Relaxed structures: CH on Mo0.25W0.75Se2

In the stack, the two sheets are strained by up to about 3% to share a cell.

The stack (C38H38Mo3Se24W9), relaxed in r2SCAN+rVV10:
112
Lattice="11.2329 0 0 5.6165 9.728 0 0 0 22.8592" pbc="T T F"
Se 1.871 0 6.975
Se 7.489 0 6.978
Se 4.681 1.622 6.975
Se 10.297 1.62 6.975
Se 1.872 3.243 6.978
Se 7.487 3.243 6.975
Se 4.681 4.863 6.975
Se 10.297 4.865 6.975
Se 7.489 6.485 6.978
Se 13.104 6.485 6.975
Se 4.681 8.108 6.975
Se 10.297 8.106 6.975
Mo 0 0 8.665
W 5.611 0 8.664
W 2.811 1.617 8.664
W 8.427 1.626 8.664
Mo 5.617 3.243 8.665
W 11.227 3.243 8.664
W 2.811 4.869 8.664
W 8.428 4.859 8.664
W 5.611 6.485 8.664
Mo 11.233 6.485 8.665
W 8.428 8.111 8.664
W 14.044 8.102 8.664
Se 1.871 0 10.353
Se 7.488 0 10.353
Se 4.682 1.623 10.355
Se 10.296 1.621 10.354
Se 1.872 3.244 10.352
Se 7.487 3.243 10.356
Se 4.681 4.863 10.356
Se 10.297 4.865 10.356
Se 7.489 6.484 10.352
Se 13.104 6.485 10.356
Se 4.68 8.106 10.355
Se 10.299 8.105 10.355
H 1.788 -0.001 13.193
H 8.588 0.512 13.189
H 4.152 1.022 13.19
H 10.953 1.535 13.191
H 6.518 2.047 13.188
H 2.084 2.558 13.191
H 8.883 3.071 13.188
H 4.448 3.583 13.189
H 11.248 4.095 13.189
H 6.813 4.608 13.188
H 13.612 5.119 13.188
H 9.178 5.632 13.189
H 4.744 6.144 13.189
H 11.543 6.655 13.188
H 7.108 7.168 13.191
H 13.908 7.68 13.188
H 9.473 8.192 13.19
H 5.04 8.704 13.191
H 11.838 9.215 13.188
C 1.788 -0.001 14.299
C 8.587 0.511 14.296
C 4.152 1.023 14.297
C 10.953 1.535 14.297
C 6.517 2.047 14.295
C 2.084 2.558 14.297
C 8.883 3.072 14.295
C 4.448 3.583 14.295
C 11.248 4.095 14.296
C 6.813 4.608 14.295
C 13.612 5.119 14.295
C 9.178 5.632 14.296
C 4.744 6.144 14.295
C 11.543 6.655 14.295
C 7.109 7.168 14.297
C 13.908 7.68 14.295
C 9.473 8.192 14.297
C 5.04 8.704 14.297
C 11.838 9.215 14.295
C 0.31 0.17 14.753
C 7.109 0.682 14.751
C 2.675 1.194 14.753
C 9.474 1.706 14.751
C 5.039 2.217 14.751
C 11.839 2.729 14.752
C 7.404 3.242 14.75
C 2.971 3.754 14.751
C 9.77 4.266 14.751
C 5.335 4.778 14.751
C 12.134 5.29 14.751
C 7.7 5.802 14.751
C 14.499 6.314 14.751
C 10.064 6.826 14.751
C 5.631 7.339 14.752
C 12.43 7.85 14.751
C 7.995 8.362 14.753
C 14.795 8.874 14.751
C 10.36 9.386 14.751
H 0.31 0.17 15.859
H 7.109 0.682 15.857
H 2.675 1.194 15.859
H 9.474 1.706 15.858
H 5.04 2.218 15.857
H 11.838 2.73 15.858
H 7.404 3.242 15.857
H 2.971 3.754 15.858
H 9.769 4.266 15.857
H 5.335 4.778 15.857
H 12.134 5.29 15.857
H 7.7 5.802 15.858
H 14.499 6.314 15.857
H 10.065 6.826 15.858
H 5.631 7.338 15.858
H 12.43 7.85 15.857
H 7.996 8.362 15.859
H 14.794 8.874 15.858
H 10.361 9.386 15.858
